Relaxed structures: amorphous Co57Fe28B8Zr7

A learned potential made each cell by melting and quenching, and DFT then relaxed it at 0 K.

A cell of the glass, with its volume free (B8Co56Fe28Zr7), relaxed in r2SCAN:
99
Lattice="10.4731 0 0 0 10.4731 0 0 0 10.4731" pbc="T T T"
B 9.305 3.794 0.079
Zr 0.463 7.282 0.079
Co 7.584 2.27 0.158
Co 4.494 6.544 0.425
Fe 10.414 1.961 0.465
Co 9.047 5.636 0.73
Fe 0.82 4.365 0.789
Co 1.928 9.463 1.001
Co 4.132 0.015 1.119
Co 6.806 4.515 1.314
Zr 2.612 2.143 1.365
B 7.596 6.645 1.493
Co 6.296 0.367 1.55
Fe 8.72 0.464 1.565
Fe 5.338 2.571 1.574
Co 2.332 6.402 1.643
B 10.137 9.217 1.604
Co 4.155 4.645 1.687
Fe 6.936 8.633 1.722
Fe 3.902 8.295 1.916
Co 9.138 3.486 2.054
Co 9.188 7.538 2.257
Co 0.678 0.456 2.405
Co 5.84 6.567 2.376
B 2.147 4.628 2.469
Fe 0.039 5.556 2.637
Co 7.331 2.314 2.795
Co 0.855 3.196 3.156
Co 7.983 5.542 3.239
Zr 1.246 8.132 3.205
Co 3.107 10.112 3.345
Co 4.888 1.203 3.449
Fe 3.809 6.326 3.503
Fe 3.434 3.461 3.589
Fe 5.876 4.204 3.564
Co 9.269 9.475 3.581
Fe 7.197 0.009 3.743
Co 9.443 1.471 3.671
Fe 5.403 8.8 3.769
Co 2.103 1.506 4.148
Co 7.574 7.837 4.078
Fe 1.678 5.665 4.449
Co 9.843 6.84 4.532
Co 5.791 6.375 4.783
Co 0.73 10.136 4.767
Zr 9.408 3.973 4.858
Co 3.387 8.384 4.926
Co 4.2 4.743 5.345
Zr 6.705 2.034 5.485
Co 3.998 2.092 5.484
Co 1.9 3.658 5.506
Fe 4.84 10.295 5.688
Co 0.522 1.757 5.847
Co 6.809 4.541 5.759
Co 9.028 0.575 5.903
Fe 9.406 8.623 5.974
Co 7.201 9.473 5.972
Fe 8.006 6.585 6.113
Fe 1.286 8.102 6.149
Co 3.105 6.488 6.263
Fe 2.439 0.088 6.425
Co 0.408 5.756 6.488
Fe 5.575 7.791 6.569
B 0.313 10.08 6.771
B 8.933 2.446 6.893
Co 4.836 3.776 7.174
Fe 0.364 3.507 7.304
Co 2.632 2.312 7.385
Co 8.726 4.753 7.403
Co 4.903 1.525 7.64
Fe 3.541 8.601 7.635
Co 2.545 4.639 7.723
Co 6.392 5.713 7.827
Fe 6.954 3.159 7.927
Co 5.717 9.887 7.938
Fe 7.676 0.9 7.952
Co 9.793 7.294 7.971
Co 0.352 1.057 8.213
Co 1.736 6.787 8.206
Co 7.329 8.086 8.199
Co 9.245 9.599 8.227
Co 1.185 9.103 8.364
Co 4.262 6.408 8.46
Co 9.232 2.753 8.888
Co 10.398 5.041 9.103
B 8.498 6.329 9.083
Zr 2.914 0.412 9.229
Co 1.509 3.023 9.397
B 9.02 0.897 9.634
Co 7.691 4.541 9.58
Zr 4.807 3.894 9.672
Fe 5.596 1.156 9.853
Co 2.538 5.356 9.979
Co 2.977 8.038 9.977
Fe 5.251 8.864 10.004
Fe 7.437 10.035 10.007
Fe 6.614 6.626 10.099
Fe 10.466 10.117 10.29
Co 8.574 8.07 10.369

A cell of the glass, with its volume free (B8Co58Fe28Zr7), relaxed in r2SCAN:
101
Lattice="10.5376 0 0 0 10.5376 0 0 0 10.5376" pbc="T T T"
Co 4.155 6.646 0.524
Fe 1.304 7.593 0.49
Co 7.6 9.077 0.516
Co 4.22 3.935 0.556
Fe 10.15 5.616 0.767
Fe 2.249 5.056 1.033
Fe 10.468 1.723 1.109
Fe 3.953 1.122 1.206
Co 8.064 0.778 1.432
Fe 6.189 5.058 1.399
Fe 10.036 9.752 1.408
Co 6.169 2.307 1.461
Co 3.294 9.18 1.453
Co 2.16 2.624 1.671
B 0.555 3.843 1.876
Co 6.246 7.646 1.983
Co 5.774 10.187 1.952
Zr 8.572 3.469 2.139
Co 8.162 6.353 2.058
B 1.307 8.984 2.128
Co 10.204 7.597 2.34
Co 2.112 6.94 2.55
Co 1.578 0.4 2.671
Co 4.384 5.678 2.734
Fe 8.163 9.202 2.72
Co 4.331 3.36 2.758
B 5.114 1.516 3
Co 10.351 5.315 3.051
Co 4.356 7.969 3.123
Fe 9.492 0.817 3.288
Co 0.33 2.694 3.518
Co 6.992 0.936 3.562
Fe 6.482 3.987 3.657
Zr 2.112 4.532 3.877
Co 2.345 8.792 3.912
Fe 4.226 10.393 3.906
Co 3.037 1.883 3.998
Fe 6.263 8.831 4.125
Fe 0.035 9.332 4.123
Co 6.241 6.371 4.269
Co 8.541 7.511 4.314
B 0.833 1.007 4.426
Fe 8.603 5.05 4.508
Co 0.387 6.921 4.642
Co 4.578 4.533 4.926
Fe 3.368 6.711 4.869
Fe 5.382 2.261 4.975
Fe 8.319 9.909 5.029
Zr 8.464 2.388 5.436
Co 2.236 0.011 5.456
Co 6.138 0.003 5.671
Co 1.476 2.441 5.778
Co 0.152 4.467 5.753
B 1.714 6.114 5.861
Fe 4.335 8.639 5.892
Co 10.283 0.545 6.043
Co 6.864 4.529 6.197
Fe 1.543 8.379 6.152
Co 8.733 6.351 6.404
Fe 6.923 8.026 6.416
Co 2.757 4.575 6.532
Co 9.637 8.47 6.516
Fe 4.012 1.062 6.638
Fe 5.024 6.07 6.711
B 10.468 2.37 7.114
Fe 4.861 3.564 7.125
Co 6.35 1.673 7.211
Fe 0.351 6.364 7.266
Fe 7.979 10.249 7.363
Co 2.876 6.854 7.52
Co 2.958 9.508 7.697
Fe 1.778 1.082 7.765
B 3.106 2.715 7.781
Co 5.386 9.826 7.776
Co 8.674 1.764 7.973
Co 1.29 3.589 8.036
Fe 7.212 6.116 8.125
Co 10.414 10.087 8.079
Zr 9.407 4.381 8.254
Co 6.993 3.488 8.459
Co 5.012 7.568 8.457
Co 1.022 8.21 8.544
Co 7.147 8.635 8.774
Co 3.341 4.712 8.86
Co 0.045 1.818 9.204
Co 4.754 2.582 9.297
Co 5.526 5.123 9.399
Fe 1.328 5.823 9.381
Co 3.88 0.244 9.459
Zr 9.366 7.6 9.625
Co 3.091 8.179 9.65
Zr 6.524 0.809 9.752
Co 2.49 2.448 9.837
Co 9.107 0.033 9.891
Co 8.497 2.528 10.283
Co 8.005 4.992 10.35
B 6.487 3.466 10.403
Co 0.542 3.726 10.413
Co 6.623 6.96 10.372
Zr 1.53 10.374 10.362
Co 5.197 8.976 10.475

A cell of the glass, with its volume free (B8Co56Fe28Zr7), relaxed in r2SCAN:
99
Lattice="10.4654 0 0 0 10.4654 0 0 0 10.4654" pbc="T T T"
B 6.888 0.959 0.041
Fe 5.277 2.386 0.036
Co 5.003 5.754 0.329
Fe 8.752 6.774 0.425
Fe 5.393 9.901 0.535
Co 2.066 2.339 0.559
Co 3.708 3.988 0.699
Zr 0.872 0.135 0.775
Co 7.847 2.659 0.874
Fe 2.589 6.333 0.897
Co 0.701 7.66 1.013
B 7.47 10.135 1.002
Co 0.163 5.373 1.141
Co 2.961 9.089 1.163
Co 10.206 2.905 1.276
Co 9.062 8.986 1.465
Co 3.507 1.01 1.728
Co 8.417 4.772 1.738
Co 4.792 7.648 1.688
Co 6.074 3.956 1.861
Co 6.759 6.355 2.033
Co 1.863 4.137 2.176
Fe 6.998 8.686 2.442
Zr 6.049 1.322 2.564
Co 9.373 6.864 2.706
Co 0.556 8.845 2.902
Co 4.627 9.628 2.948
Zr 9.041 0.637 2.967
Zr 4.223 5.318 3.139
Fe 1.206 2.109 3.184
Co 1.257 6.239 3.182
Fe 2.875 7.873 3.181
Fe 8.045 3.167 3.322
Co 10.127 4.391 3.362
Co 2.236 10.261 3.355
Fe 3.616 2.74 3.535
B 6.834 4.99 3.589
B 3.872 0.769 3.882
Co 5.279 7.583 3.965
Co 9.003 8.717 4.143
Co 5.879 3.351 4.395
Co 7.358 6.819 4.504
Fe 6.764 9.693 4.595
Co 0.527 0.249 4.714
Co 9.778 2.488 4.824
Co 9.659 6.172 4.847
Co 7.561 1.601 5.224
Fe 3.748 9.402 5.157
Zr 1.573 4.398 5.256
Co 7.955 4.457 5.308
Co 3.398 6.55 5.273
Zr 1.082 7.937 5.349
Fe 5.079 1.225 5.438
Fe 2.6 1.562 5.682
Co 4.072 3.656 5.847
Fe 5.632 5.399 5.88
Co 9.16 10.381 5.996
Fe 5.62 7.999 6.198
Co 8.222 8.227 6.28
Co 0.435 1.884 6.742
Fe 6.346 2.808 6.84
B 7.196 6.587 6.75
Co 1.486 10.056 6.791
Co 6.623 10.15 6.848
B 3.582 5.411 7.033
Fe 8.901 3.24 7.073
Fe 9.48 5.817 7.098
Co 1.591 6.152 7.316
Fe 3.542 7.671 7.261
Co 3.735 10.253 7.316
Fe 10.099 8.304 7.574
Co 4.168 1.998 7.714
Co 2.583 3.751 7.737
Co 7.281 4.825 7.777
B 6.893 8.17 7.815
Fe 8.291 1.08 7.901
Co 0.369 4.137 7.872
Co 10.33 0.041 8.429
Fe 5.594 6.53 8.386
Fe 4.944 4.152 8.535
Fe 1.854 1.466 8.562
Fe 5.228 9.086 8.583
Co 5.857 0.873 8.709
Co 8.19 6.959 8.666
Zr 1.922 8.613 9.045
Co 7.32 2.819 9.124
Co 3.176 5.802 9.105
Fe 7.704 9.521 9.199
Co 10.142 2.324 9.315
Co 0.271 6.405 9.289
B 3.344 2.79 9.443
Fe 9.225 4.476 9.666
Co 3.6 0.456 9.808
Co 9.799 8.693 9.805
Fe 1.47 4.289 9.928
Co 4.086 7.828 10.001
Co 7.008 5.069 10.18
Co 6.563 7.76 10.417
Co 8.925 0.705 10.461

A cell of the glass, with its volume free (B8Co58Fe28Zr7), relaxed in r2SCAN:
101
Lattice="10.5392 0 0 0 10.5392 0 0 0 10.5392" pbc="T T T"
Fe 1.635 2.049 0.012
Co 4.13 0.643 0.318
Co 3.655 8.543 0.338
Fe 6.536 5.769 0.37
B 4.877 2.529 0.646
Co 2.318 6.194 0.606
Co 7.895 7.908 0.733
Co 5.974 9.603 0.73
Fe 6.945 3.376 0.913
Co 8.313 10.435 0.89
Co 0.895 4.225 0.981
B 1.665 8.081 1.103
Co 10.263 8.555 1.094
Zr 8.988 5.158 1.153
Co 1.995 10.213 1.167
B 8.222 1.851 1.513
Co 4.342 4.67 1.469
Co 6.172 1.197 1.836
Fe 10.298 0.81 1.921
Fe 5.389 7.369 1.855
Co 3.576 1.962 2.241
B 5.388 3.029 2.288
B 7.382 6.735 2.292
Co 1.332 2.486 2.417
Fe 0.64 6.292 2.465
Fe 3.005 7.394 2.526
Co 9.504 3.071 2.637
B 9.189 9.456 2.576
Zr 4.306 9.907 2.701
Co 6.276 5.167 2.766
Co 7.019 9.044 2.842
Co 2.419 4.658 2.873
Co 9.07 7.459 2.954
Co 0.912 8.648 3.087
Fe 7.234 3.209 3.387
Co 1.84 0.293 3.535
Zr 8.086 0.79 3.713
B 10.271 10.262 3.734
Co 4.457 3.791 3.835
Co 8.677 5.295 3.982
Co 4.363 6.112 3.955
Fe 5.33 1.687 4.163
Co 0.422 4.321 4.284
Fe 6.889 7.144 4.296
Co 0.169 1.657 4.426
Co 2.5 2.429 4.527
Co 2.016 6.474 4.513
Co 4.896 8.262 4.588
Co 2.613 8.712 4.74
Fe 8.832 8.941 4.779
Fe 10.36 6.792 4.994
Co 3.702 0.334 5.068
Co 8.911 3.075 5.109
Fe 6.275 10.068 5.301
Co 0.594 9.676 5.381
Co 2.959 4.502 5.461
Zr 6.044 4.816 5.625
Fe 6.976 2.063 5.875
Co 8.286 7.068 6.183
Fe 9.339 0.747 6.271
Co 1.731 0.932 6.334
Fe 4.174 2.674 6.288
Fe 3.69 6.639 6.309
Co 0.43 3.041 6.408
B 10.085 8.294 6.41
Fe 1.204 5.358 6.659
Co 3.853 9.213 6.685
Zr 8.946 4.861 6.914
Fe 1.715 8.029 6.944
Co 4.925 0.74 7.107
Zr 6.145 8.064 7.156
Co 8.517 9.166 7.302
Co 7.049 0.464 7.583
Fe 6.207 3.098 7.837
Fe 0.192 9.793 7.808
Fe 8.675 2.477 7.897
Co 4.03 4.75 7.86
Co 10.329 6.987 7.927
Fe 2.25 3.132 7.978
Co 6.184 5.667 8.278
Co 0.354 1.689 8.408
Fe 3.682 7.785 8.591
Co 2.031 5.945 8.751
Zr 2.581 10.5 8.76
Co 8.901 0.471 8.992
Co 4.198 2.112 9.002
Co 5.073 9.936 9.031
Fe 8.238 6.642 9.13
Fe 0.127 4.25 9.174
Co 7.833 4.127 9.38
Co 7.305 9.379 9.37
Co 9.455 8.641 9.54
Co 1.403 8.323 9.603
Co 5.36 3.936 9.817
Fe 6.659 1.425 9.872
Co 5.81 7.7 9.853
Co 4.289 5.99 10
Co 2.878 4.012 10.121
Fe 0.215 0 10.234
Co 0.102 6.5 10.326
Co 9.404 2.429 10.5
